Relaxed structures from a DFT study of an adlayer of (CH3)3CN on Si-terminated Mo5Si3(110)

They can include metastable forms and reference structures, such as a clean host or a free molecule. Learned potentials proposed many of the starting structures, and made any amorphous part.

A slab (C32H72Mo50N8Si40), relaxed in rev-vdW-DF2 with the first 35 atoms held:
202
Lattice="14.0363 0 0 -6.6495 11.9353 0 0 0 25" pbc="T T F"
Si 1.071 0.597 6
Si 3.213 1.79 6
Si 5.356 2.984 6
Si 7.498 4.177 6
Si 9.64 5.371 6
Si -2.254 6.564 6
Si -0.111 7.758 6
Si 2.031 8.951 6
Si 4.173 10.145 6
Si 6.316 11.339 6
Mo 5.286 0.589 7.01
Mo 10.893 0.604 7.01
Mo 1.141 2.991 7.01
Mo 9.571 2.977 7.01
Mo -0.181 5.364 7.01
Mo 5.425 5.378 7.01
Mo -4.326 7.765 7.01
Mo 4.104 7.751 7.01
Mo -5.648 10.138 7.01
Mo -0.042 10.152 7.01
Si 8.089 0.597 7.129
Si -1.662 2.984 7.129
Si 2.622 5.371 7.129
Si 6.907 7.758 7.129
Si -2.845 10.145 7.129
Mo 2.634 0.311 8.058
Mo -0.491 0.882 8.058
Mo 6.918 2.699 8.058
Mo 3.793 3.269 8.058
Mo -2.833 5.086 8.058
Mo 8.078 5.656 8.058
Mo 1.451 7.473 8.058
Mo -1.674 8.043 8.058
Mo 5.736 9.86 8.058
Mo 2.611 10.43 8.058
Mo 7.033 0.005 9.427
Mo 9.149 1.183 9.417
Si 4.851 1.407 9.364
Si 1.587 2.166 9.356
Mo -0.606 3.588 9.394
Si 9.109 3.794 9.385
Si 5.88 4.561 9.38
Mo 1.535 4.785 9.377
Si -0.63 6.222 9.37
Si 10.161 6.95 9.389
Mo 5.821 7.164 9.399
Si 3.622 8.564 9.375
Si 0.418 9.334 9.39
Mo -3.914 9.548 9.432
Si 7.92 10.937 9.377
Si 4.684 11.72 9.376
Mo 11.323 2.418 9.475
Mo 3.652 5.945 9.46
Mo 7.934 8.32 9.476
Mo -1.81 10.722 9.5
Mo -0.491 0.923 10.726
Mo 3.742 3.252 10.697
Mo -2.791 5.09 10.746
Mo 5.698 9.839 10.74
Mo 2.634 0.271 10.768
Mo 6.937 2.708 10.781
Mo 8.045 5.633 10.766
Mo 1.427 7.469 10.789
Mo -1.699 8.079 10.822
Mo 2.596 10.421 10.803
Mo 1.091 3.043 11.648
Mo 5.296 0.608 11.725
Mo 10.898 0.609 11.731
Mo 9.537 3.019 11.748
Mo -0.18 5.339 11.657
Mo 5.443 5.347 11.748
Mo 4.082 7.73 11.717
Mo 9.694 7.764 11.748
Mo 8.378 10.132 11.739
Mo -0.02 10.162 11.748
Si 8.124 0.623 11.768
Si 2.539 5.317 11.813
Si -1.617 3.023 11.896
Si 6.808 7.702 11.875
Si -2.83 10.156 11.98
Si 5.294 2.988 12.661
Si 9.649 5.369 12.693
Si 6.317 11.34 12.657
Si 1.093 0.52 12.767
Si 3.248 1.724 12.757
Si -2.314 6.66 12.856
Si -0.159 7.826 12.885
Si 2.014 9.044 12.907
Si 4.121 10.284 12.885
N 11.138 2.285 12.988
N 3.79 5.981 12.952
N 8.073 8.429 12.979
N -1.489 10.937 13.08
Si 7.388 4.223 13.229
N 2.065 1.313 14.07
N -1.26 7.172 14.247
H 6.889 0.848 14.262
H 1.484 5.458 14.293
N 3.141 9.675 14.266
H 9.267 1.187 14.441
H 3.215 3.755 14.375
C 3.6 5.866 14.418
C 11.101 2.294 14.475
H 10.957 4.407 14.529
H 1.861 7.176 14.48
C 8.076 8.474 14.459
H -3.833 8.692 14.482
H -4.734 10.219 14.458
H 0.758 10.365 14.529
C -1.225 11.166 14.543
H 12.982 1.262 14.644
H 9.041 2.933 14.59
H -1.424 3.817 14.563
H 5.946 8.829 14.619
H 5.279 1.412 14.748
H 8.976 6.538 14.716
H 4.322 7.841 14.749
H 0.12 2.803 14.826
H 4.915 4.179 14.85
C 2.166 6.169 14.781
H 7.229 6.494 14.771
H 5.568 6.559 14.78
H 6.944 10.287 14.805
H 11.576 0.218 14.895
C 6 0.6 14.864
C 9.669 2.094 14.904
C 11.605 3.631 14.945
N 7.049 4.146 14.851
C 3.852 4.46 14.924
C -4.721 9.206 14.878
H -0.517 9.17 14.877
C 6.886 9.213 15.024
C -0.19 10.195 15.045
H -3.292 11.568 14.976
C 11.981 1.216 15.085
C 4.552 6.824 15.079
C 8.096 7.09 15.054
H 10.699 5.985 15.21
H -2.737 9.907 15.322
H 1.489 3.736 15.432
H -0.272 5.05 15.366
C -2.471 10.959 15.36
H 1.787 11.675 15.404
C 1.773 1.589 15.523
H 0.162 0.089 15.567
C 0.893 2.837 15.599
C -1.416 6.878 15.748
H 3.862 2.247 15.819
H 9.4 4.566 15.816
H 1.343 8.553 15.831
C 3.058 9.899 15.774
H 6.299 0.564 15.915
H 2.056 6.083 15.866
H 9.608 2.011 15.995
H 11.602 3.702 16.04
H 3.562 4.417 15.983
C -2.886 6.57 16.008
H -4.657 9.271 15.976
H 8.139 7.166 16.149
H -3.461 7.494 16.107
H 6.884 9.093 16.116
H -0.039 10.351 16.12
H 5.121 10.583 16.108
C 2.488 11.284 16.137
H 9.956 0.062 16.24
C 1.034 0.398 16.151
H 12.07 1.369 16.173
C -0.524 5.708 16.195
H 4.485 6.766 16.174
C 7.308 4.118 16.293
H -4.954 11.469 16.263
C 3.029 1.834 16.39
H 7.622 1.953 16.422
C 2.22 8.799 16.427
H -2.279 11.221 16.412
H 4.851 8.87 16.539
C 4.404 9.864 16.515
H 0.411 2.922 16.586
H 0.406 6.081 16.634
H 2.803 7.886 16.569
H 5.945 2.478 16.733
C 8.76 4.504 16.694
H -1.775 8.864 16.676
H 6.482 6.107 16.813
C -1.141 7.982 16.796
H 3.373 0.918 16.879
C 7.003 2.727 16.88
H -2.99 6.009 16.946
H -0.097 8.28 16.869
H 5.325 4.767 17.009
H -1.028 5.117 16.973
C 6.376 5.059 17.103
H 1.976 11.239 17.112
H 0.682 0.686 17.155
H 2.78 2.555 17.184
H 8.788 5.477 17.201
H 9.2 3.765 17.382
H 1.886 9.137 17.42
H 4.201 10.161 17.557
H -1.405 7.523 17.764
H 7.204 2.738 17.964
H 6.654 4.974 18.166

A slab (C32H72Mo50N8Si40), relaxed in rev-vdW-DF2 with the first 35 atoms held:
202
Lattice="14.0363 0 0 -6.6495 11.9353 0 0 0 25" pbc="T T F"
Si 1.071 0.597 6
Si 3.213 1.79 6
Si 5.356 2.984 6
Si 7.498 4.177 6
Si 9.64 5.371 6
Si -2.254 6.564 6
Si -0.111 7.758 6
Si 2.031 8.951 6
Si 4.173 10.145 6
Si 6.316 11.339 6
Mo 5.286 0.589 7.01
Mo 10.893 0.604 7.01
Mo 1.141 2.991 7.01
Mo 9.571 2.977 7.01
Mo -0.181 5.364 7.01
Mo 5.425 5.378 7.01
Mo -4.326 7.765 7.01
Mo 4.104 7.751 7.01
Mo -5.648 10.138 7.01
Mo -0.042 10.152 7.01
Si 8.089 0.597 7.129
Si -1.662 2.984 7.129
Si 2.622 5.371 7.129
Si 6.907 7.758 7.129
Si -2.845 10.145 7.129
Mo 2.634 0.311 8.058
Mo -0.491 0.882 8.058
Mo 6.918 2.699 8.058
Mo 3.793 3.269 8.058
Mo -2.833 5.086 8.058
Mo 8.078 5.656 8.058
Mo 1.451 7.473 8.058
Mo -1.674 8.043 8.058
Mo 5.736 9.86 8.058
Mo 2.611 10.43 8.058
Mo 7.038 0.008 9.447
Mo 9.163 1.19 9.382
Si 4.845 1.404 9.367
Si 1.594 2.172 9.36
Mo -0.6 3.592 9.397
Si 9.113 3.793 9.384
Si 5.882 4.558 9.394
Mo 1.541 4.791 9.385
Si -0.625 6.226 9.376
Si -3.868 6.953 9.383
Mo 5.818 7.163 9.406
Si 3.613 8.575 9.389
Si 0.419 9.331 9.401
Mo -3.922 9.541 9.382
Mo -1.788 10.729 9.448
Si 7.925 10.936 9.373
Si 4.683 11.723 9.377
Mo 11.333 2.423 9.474
Mo 3.652 5.951 9.463
Mo 7.928 8.314 9.466
Mo -0.478 0.917 10.72
Mo 3.759 3.255 10.717
Mo -2.789 5.103 10.744
Mo 5.686 9.84 10.737
Mo 2.656 0.305 10.78
Mo 6.932 2.695 10.793
Mo 8.046 5.62 10.767
Mo 1.432 7.482 10.819
Mo -1.657 8.082 10.841
Mo 2.579 10.432 10.85
Mo 10.921 0.615 11.736
Si 8.258 0.71 11.708
Mo 9.563 3.024 11.747
Mo 1.101 3.051 11.658
Mo -0.167 5.344 11.668
Mo 4.079 7.727 11.732
Mo 9.674 7.727 11.732
Si -3.026 10.049 11.689
Mo 8.343 10.135 11.725
Mo 5.294 0.592 11.789
Si 2.548 5.32 11.832
Mo 5.452 5.346 11.775
Mo -0.035 10.174 11.822
Si -1.594 3.034 11.892
Si 6.806 7.704 11.884
Si 5.321 2.975 12.685
Si 9.65 5.356 12.706
Si 6.317 11.346 12.664
Si 1.088 0.525 12.768
Si 3.26 1.725 12.787
Si -2.308 6.654 12.857
Si -0.161 7.871 12.933
Si 4.146 10.27 12.908
N 11.167 2.301 12.986
N 3.797 5.982 12.973
N 8.091 8.432 12.973
Si 2.028 9.075 12.967
N -0.728 11.368 13.23
Si 7.318 4.318 13.343
N 2.036 1.355 14.065
N -1.247 7.178 14.254
N 3.187 9.734 14.33
H 3.244 3.776 14.427
H 1.509 5.485 14.354
C 3.627 5.887 14.442
H -3.729 8.664 14.413
H -4.583 10.222 14.364
H 9.318 1.172 14.458
C 11.134 2.311 14.475
H 10.976 4.426 14.533
H 1.893 7.206 14.517
C 8.17 8.509 14.454
H 13.033 1.319 14.619
H 9.06 2.923 14.59
H -1.399 3.844 14.559
H -2.413 9.962 14.56
H -3.01 11.644 14.582
H 9.01 6.543 14.695
H 5.605 6.568 14.748
H 4.372 7.864 14.719
H 6.059 8.861 14.682
C -0.855 11.37 14.673
C 2.2 6.199 14.825
C -4.589 9.22 14.813
H 7.05 10.332 14.788
H 1.06 10.467 14.819
H 11.655 0.241 14.895
H 7.153 1.099 14.925
H 5.457 1.567 14.924
C 9.702 2.095 14.91
C 11.63 3.652 14.945
H 4.945 4.203 14.901
H 7.266 6.583 14.853
H 0.153 2.856 14.985
N 7.083 4.199 14.974
C 3.882 4.487 14.969
H -0.287 9.342 14.991
C 7.008 9.267 15.044
C -2.271 10.952 15
C 12.039 1.249 15.076
C 4.598 6.851 15.065
C 8.175 7.138 15.074
C 6.151 0.785 15.246
H -3.308 5.999 15.23
C 0.071 10.338 15.252
H -0.241 5.069 15.412
C 1.807 1.568 15.539
H 0.151 0.123 15.625
H 1.562 3.727 15.592
C 0.957 2.828 15.725
H 1.958 11.786 15.674
H 3.858 2.324 15.826
H 9.423 4.674 15.842
C -1.394 6.904 15.753
H 2.106 6.127 15.911
H 1.464 8.566 15.932
H -4.485 9.312 15.905
C 3.182 9.926 15.857
H 9.639 2.022 16.002
H 11.631 3.721 16.04
H 3.594 4.454 16.03
C -2.858 6.587 16.026
C 1.085 0.358 16.143
H -3.438 7.506 16.128
H 7.045 9.179 16.138
H 5.264 10.561 16.137
H -2.417 10.876 16.089
H -4.922 11.407 16.119
H 12.142 1.407 16.162
C -0.494 5.748 16.224
H 4.552 6.813 16.16
H 8.284 7.23 16.162
H 6.124 0.711 16.338
H 0.122 10.43 16.344
C 2.702 11.325 16.314
H 10.205 0.068 16.376
C 3.105 1.735 16.35
C 7.362 4.243 16.41
C 2.342 8.826 16.52
H 4.987 8.832 16.501
C 4.555 9.83 16.538
H 3.548 0.77 16.615
H -1.744 8.927 16.561
H 0.514 2.859 16.733
H 0.435 6.135 16.652
H 2.93 7.915 16.662
H 7.673 2.096 16.753
C 8.835 4.59 16.753
H 6.566 6.279 16.811
C -1.13 8.044 16.756
H -0.082 8.324 16.844
H 5.986 2.65 16.991
H -0.994 5.173 17.017
H -2.948 6.026 16.964
C 7.043 2.912 17.117
H 5.4 4.963 17.092
H 0.842 0.573 17.195
C 6.455 5.253 17.166
H 2.865 2.259 17.289
H 8.907 5.54 17.298
H 2.276 11.252 17.327
H 9.301 3.816 17.382
H 2.009 9.162 17.514
H 4.398 10.081 17.6
H -1.431 7.643 17.738
H 7.237 3.034 18.195
H 6.735 5.231 18.231

A slab (C36H81Mo50N9Si40), relaxed in rev-vdW-DF2 with the first 35 atoms held:
216
Lattice="14.0363 0 0 -6.6495 11.9353 0 0 0 25" pbc="T T F"
Si 1.071 0.597 6
Si 3.213 1.79 6
Si 5.356 2.984 6
Si 7.498 4.177 6
Si 9.64 5.371 6
Si -2.254 6.564 6
Si -0.111 7.758 6
Si 2.031 8.951 6
Si 4.173 10.145 6
Si 6.316 11.339 6
Mo 5.286 0.589 7.01
Mo 10.893 0.604 7.01
Mo 1.141 2.991 7.01
Mo 9.571 2.977 7.01
Mo -0.181 5.364 7.01
Mo 5.425 5.378 7.01
Mo -4.326 7.765 7.01
Mo 4.104 7.751 7.01
Mo -5.648 10.138 7.01
Mo -0.042 10.152 7.01
Si 8.089 0.597 7.129
Si -1.662 2.984 7.129
Si 2.622 5.371 7.129
Si 6.907 7.758 7.129
Si -2.845 10.145 7.129
Mo 2.634 0.311 8.058
Mo -0.491 0.882 8.058
Mo 6.918 2.699 8.058
Mo 3.793 3.269 8.058
Mo -2.833 5.086 8.058
Mo 8.078 5.656 8.058
Mo 1.451 7.473 8.058
Mo -1.674 8.043 8.058
Mo 5.736 9.86 8.058
Mo 2.611 10.43 8.058
Si 4.696 11.745 9.347
Mo 7.03 0.001 9.372
Si 4.83 1.41 9.377
Si 1.598 2.162 9.398
Mo 11.288 2.409 9.436
Mo -0.619 3.563 9.414
Si 9.124 3.826 9.409
Si 5.914 4.574 9.446
Mo 1.537 4.759 9.382
Si -0.684 6.17 9.368
Si 10.146 6.929 9.403
Mo 5.838 7.132 9.394
Mo 7.962 8.333 9.441
Si 3.683 8.528 9.414
Si 0.373 9.31 9.353
Mo -3.912 9.539 9.437
Mo -1.801 10.745 9.38
Si -6.098 10.949 9.387
Mo 9.125 1.2 9.457
Mo 3.665 5.919 9.472
Mo 1.498 7.401 10.682
Mo 5.749 9.871 10.673
Mo 2.649 10.472 10.686
Mo 2.579 0.277 10.85
Mo 13.49 0.893 10.756
Mo 6.964 2.684 10.771
Mo 3.766 3.252 10.802
Mo -2.838 5.102 10.816
Mo -1.711 8.019 10.833
Mo 8.095 5.654 10.857
Mo -0.147 5.328 11.649
Mo 0.015 10.252 11.614
Mo 5.308 0.558 11.675
Mo 10.837 0.649 11.674
Mo 1.054 3.048 11.712
Si 6.771 7.67 11.675
Si -2.702 10.207 11.71
Mo 9.531 2.981 11.786
Si 12.351 3.016 11.796
Si 2.616 5.326 11.82
Mo -4.27 7.758 11.837
Mo 8.411 10.043 11.832
Si 8.063 0.612 11.88
Mo 5.445 5.341 11.894
Mo 4.146 7.818 11.882
Si 2.075 8.991 12.587
Si 5.439 2.974 12.716
Si -0.007 7.872 12.652
Si 6.196 11.207 12.696
Si 0.942 0.467 12.767
Si 3.043 1.801 12.855
Si 9.715 5.318 12.949
N 9.291 1.24 13.085
N 3.761 6.039 13.05
Si -2.193 6.766 13.221
N -4.966 8.939 13.332
N 4.578 1.728 13.701
Si 7.048 4.737 13.87
Si 4.904 9.381 13.934
H 2.997 10.689 13.851
H 11.493 1.457 14.042
N 1.619 1.577 14.015
H 1.349 5.254 14.019
H 6.885 7.822 14.033
H -0.437 11.682 13.96
N -0.731 7.364 14.167
N -3.214 5.821 14.314
H 1.615 6.976 14.26
H -0.612 9.973 14.323
H -2.71 11.106 14.3
H 10.634 3.204 14.376
H -1.11 4.163 14.367
H 1.365 11.12 14.364
C 9.498 0.77 14.514
H 6.897 1.258 14.542
H -0.823 2.121 14.506
H 3.27 3.693 14.451
C 3.393 5.841 14.484
C 1.896 5.991 14.623
C 2.421 11.261 14.591
H 8.169 6.759 14.66
C 8.666 8.84 14.744
H -2.181 9.302 14.737
C 6.216 0.447 14.803
C 10.99 0.836 14.795
C 7.653 7.714 14.812
H 4.787 11.776 14.803
H 4.89 4.35 14.882
H 7.075 10.338 14.94
H -5.282 10.949 14.922
C 4.847 1.007 14.97
C 3.812 4.487 14.971
H 1.575 8.831 14.98
H 2.829 0.284 15.064
H 13.457 0.45 15.076
C -1.176 9.475 15.118
C -2.818 11.829 15.116
H 0.999 3.926 15.162
H 3.623 7.86 15.176
C -0.404 1.507 15.309
H 8.202 2.386 15.338
C 10.447 3.704 15.335
H 5.115 6.878 15.288
H -3.625 7.686 15.318
C 8.099 10.144 15.261
H 9.379 3.933 15.419
C -1.332 4.607 15.352
C 4.021 6.868 15.385
C -0.504 8.176 15.437
C 1.065 1.791 15.455
N 6.998 4.527 15.484
C 11.24 4.962 15.462
H -0.666 5.459 15.484
N 4.947 9.687 15.512
H 2.648 10.849 15.575
C 8.757 1.499 15.655
H 1.583 5.889 15.669
C -4.23 8.507 15.706
H -0.097 11.869 15.709
H 11.198 1.277 15.767
H 7.141 7.694 15.773
C 0.939 8.529 15.823
C 1.246 3.211 15.938
H -3.619 9.392 15.904
H 5.633 2.698 16.022
H 3.588 4.431 16.038
H -1.206 10.118 16.005
H -1.124 3.87 16.13
H -2.702 11.328 16.083
H 8.071 0.827 16.169
H -0.932 1.733 16.244
C 4.87 1.929 16.177
H 10.743 3.042 16.153
H 2.257 3.379 16.295
H 9.47 1.797 16.42
H 3.911 2.418 16.354
H 3.756 6.64 16.428
H 1.436 7.73 16.379
H 8.096 10.117 16.359
H 0.871 9.398 16.494
H 8.685 6.069 16.646
H -2.162 7.479 16.648
H -5.14 11.821 16.595
C 1.566 0.966 16.682
C -1.09 7.621 16.722
H 9.365 8.2 16.667
H 0.587 3.377 16.801
C 7.078 4.64 16.948
C 10.967 5.428 16.936
H 2.574 1.24 17.002
H -3.514 6.416 17.035
H -0.606 6.689 17.037
C 4.939 9.807 16.962
H 6.403 11.44 17.046
H 5.127 1.344 17.075
H 11.363 0.038 17.248
H 5.135 5.627 17.17
H 5.536 7.742 17.318
H 3.118 8.625 17.3
H 2.833 10.387 17.293
H 7.219 2.485 17.424
H 10.277 4.728 17.418
C 7.891 5.88 17.364
H 7.254 6.763 17.419
H 6.894 8.902 17.367
H 0.886 1.257 17.498
H 8.783 3.335 17.456
H -2.144 5.411 17.522
H -0.911 8.362 17.517
C 5.432 11.178 17.477
H 5.091 3.902 17.615
C 5.697 4.814 17.629
C 5.84 8.748 17.623
C 3.538 9.595 17.581
C 7.715 3.429 17.669
H 8.336 5.733 18.36
H 5.543 11.135 18.572
H 5.873 5.079 18.683
H 5.751 8.811 18.719
H 3.623 9.626 18.679
H 7.609 3.592 18.753

A slab (C36H81Mo50N9Si40), relaxed in rev-vdW-DF2 with the first 35 atoms held:
216
Lattice="14.0363 0 0 -6.6495 11.9353 0 0 0 25" pbc="T T F"
Si 1.071 0.597 6
Si 3.213 1.79 6
Si 5.356 2.984 6
Si 7.498 4.177 6
Si 9.64 5.371 6
Si -2.254 6.564 6
Si -0.111 7.758 6
Si 2.031 8.951 6
Si 4.173 10.145 6
Si 6.316 11.339 6
Mo 5.286 0.589 7.01
Mo 10.893 0.604 7.01
Mo 1.141 2.991 7.01
Mo 9.571 2.977 7.01
Mo -0.181 5.364 7.01
Mo 5.425 5.378 7.01
Mo -4.326 7.765 7.01
Mo 4.104 7.751 7.01
Mo -5.648 10.138 7.01
Mo -0.042 10.152 7.01
Si 8.089 0.597 7.129
Si -1.662 2.984 7.129
Si 2.622 5.371 7.129
Si 6.907 7.758 7.129
Si -2.845 10.145 7.129
Mo 2.634 0.311 8.058
Mo -0.491 0.882 8.058
Mo 6.918 2.699 8.058
Mo 3.793 3.269 8.058
Mo -2.833 5.086 8.058
Mo 8.078 5.656 8.058
Mo 1.451 7.473 8.058
Mo -1.674 8.043 8.058
Mo 5.736 9.86 8.058
Mo 2.611 10.43 8.058
Si 4.843 1.378 9.347
Si 9.109 3.784 9.322
Si 1.551 2.176 9.38
Mo 11.273 2.386 9.387
Si 5.862 4.605 9.373
Mo 1.521 4.763 9.394
Si -0.608 6.223 9.4
Si -3.871 6.987 9.377
Mo 5.795 7.169 9.41
Si 3.61 8.563 9.42
Si 0.429 9.311 9.431
Mo -3.937 9.553 9.404
Si 7.903 10.934 9.382
Si 4.702 11.722 9.399
Mo 0.369 11.893 9.409
Mo 9.13 1.132 9.46
Mo -0.657 3.586 9.467
Mo 3.623 5.967 9.485
Mo 7.924 8.324 9.482
Mo -1.819 10.708 9.474
Mo 3.78 3.284 10.631
Mo 2.58 0.293 10.73
Mo 6.958 2.721 10.655
Mo 11.162 5.104 10.681
Mo 8.05 5.628 10.705
Mo 5.688 9.816 10.747
Mo 13.533 0.883 10.752
Mo -1.681 8.076 10.802
Mo 1.394 7.435 10.884
Mo 2.593 10.378 10.873
Mo 9.577 3.008 11.639
Mo 5.289 0.605 11.709
Si 8.035 0.562 11.817
Mo 10.869 0.617 11.768
Mo 1.07 2.906 11.794
Si 12.285 2.976 11.797
Si 2.484 5.272 11.802
Mo 5.505 5.301 11.802
Mo -0.255 5.372 11.788
Mo 4.057 7.616 11.803
Si 6.832 7.746 11.835
Mo 9.673 7.785 11.766
Mo -0.038 10.081 11.829
Mo -5.662 10.237 11.763
Si -2.907 10.151 11.873
Si 3.214 1.837 12.575
Si 5.413 2.951 12.584
Si 9.551 5.343 12.683
Si -2.345 6.541 12.686
Si 6.297 11.343 12.702
N 9.213 1.427 12.933
Si 4.194 10.163 12.852
N -0.538 3.617 13.016
N 3.769 5.787 12.977
N 8.073 8.505 12.982
Si 2.026 8.962 12.961
N -1.639 10.929 12.984
Si -0.268 7.754 13.348
Si 1.27 0.516 13.395
Si 7.188 4.816 13.672
H 7.055 0.86 14.047
H 11.841 1.814 13.987
H 1.32 5.864 14.125
N 3.423 9.249 14.228
H 10.546 3.079 14.307
H 2.769 3.383 14.282
H 6.435 6.923 14.283
H 0.456 11.026 14.335
C 9.04 1.576 14.411
H 11.384 4.666 14.424
C 3.459 5.494 14.413
H 5.761 8.552 14.41
H -3.683 10.248 14.438
C -0.833 3.429 14.476
C 7.898 8.469 14.47
H -2.411 8.989 14.468
C -1.689 10.999 14.483
H 2.841 11.442 14.586
H 5.268 1.222 14.676
H -0.677 1.278 14.702
C 12.597 2.062 14.736
H 7.085 2.486 14.733
H 4.492 3.61 14.741
H 2.26 7.245 14.69
H -4.063 7.993 14.743
C 7.569 1.505 14.76
C 3.472 4.024 14.82
C 2.155 6.159 14.769
C 6.559 7.888 14.766
H 7.025 10.423 14.772
H 10.848 0.582 14.882
H 3.572 0.718 14.883
C 9.686 2.844 14.926
H 9.01 3.693 14.913
H -1.164 5.489 14.924
H 8.898 6.593 14.943
C -2.719 9.962 14.869
C 9.784 0.448 15.045
N 1.565 0.626 15.022
H 1.088 2.661 15.041
C -1.719 4.547 14.986
N -0.474 7.637 14.989
H -5.271 10.406 14.992
C -0.32 10.65 15.014
C 4.614 0.437 15.058
H 0.941 4.441 15.109
H 4.527 7.156 15.078
C 9.002 7.669 15.122
H -0.189 9.574 15.092
C 7.866 9.82 15.133
H 5.443 5.612 15.194
C 0.434 3.501 15.28
N 7.26 4.734 15.285
C 4.478 6.1 15.301
H 5.081 10.979 15.294
H -2.742 6.576 15.646
H 12.131 2.042 15.728
H 1.746 10.717 15.71
H 7.419 1.086 15.759
H 1.9 5.932 15.805
H 6.447 7.744 15.845
C 3.542 9.452 15.809
H 3.206 3.982 15.884
H -2.841 9.858 15.945
H 10.041 2.697 15.957
H -1.983 4.357 16.038
H -0.164 11.104 16
H 4.775 0.391 16.145
H 9.596 0.429 16.127
H 1.494 9.031 16.119
C 4.723 10.388 16.141
H 8.977 7.836 16.208
H 7.712 9.657 16.209
H 0.17 3.446 16.345
H 4.157 5.949 16.334
C 2.159 9.891 16.258
H 9.708 4.842 16.407
C -0.867 7.486 16.402
C 1.585 0.609 16.504
C -2.353 7.055 16.545
H 5.572 9.797 16.497
H 6.915 11.774 16.65
H 3.366 1.888 16.739
C 7.515 4.643 16.721
H 0.052 5.488 16.672
H 3.019 7.528 16.824
H -2.981 7.927 16.754
H 4.777 7.882 16.839
C 3.778 8.313 16.845
H -0.341 1.583 16.948
H 6.32 2.812 16.921
H -4.665 10.356 16.88
H 4.447 11.079 16.95
H 8.085 2.527 17.001
H 1.848 2.776 16.973
H -1.365 9.588 17.006
C 0.153 0.62 17.095
C 2.345 1.819 17.128
C 8.942 5.09 17.146
H -3.256 11.414 17.089
C 0.015 6.46 17.161
H 6.553 6.566 17.223
C -4.341 11.344 17.201
C 7.28 3.216 17.273
H 8.978 6.172 17.316
H 1.036 6.846 17.285
C -0.779 8.733 17.347
H 2.166 10.16 17.326
H -2.472 6.358 17.388
H 5.528 5.136 17.543
H 0.245 9.059 17.545
C 6.553 5.523 17.558
H 3.679 8.83 17.814
H 9.211 4.601 18.096
H 0.207 0.441 18.18
H 2.413 1.661 18.216
H -0.4 6.318 18.17
H -1.207 8.413 18.31
H -4.551 11.424 18.278
H 7.25 3.269 18.372
H 6.905 5.509 18.602
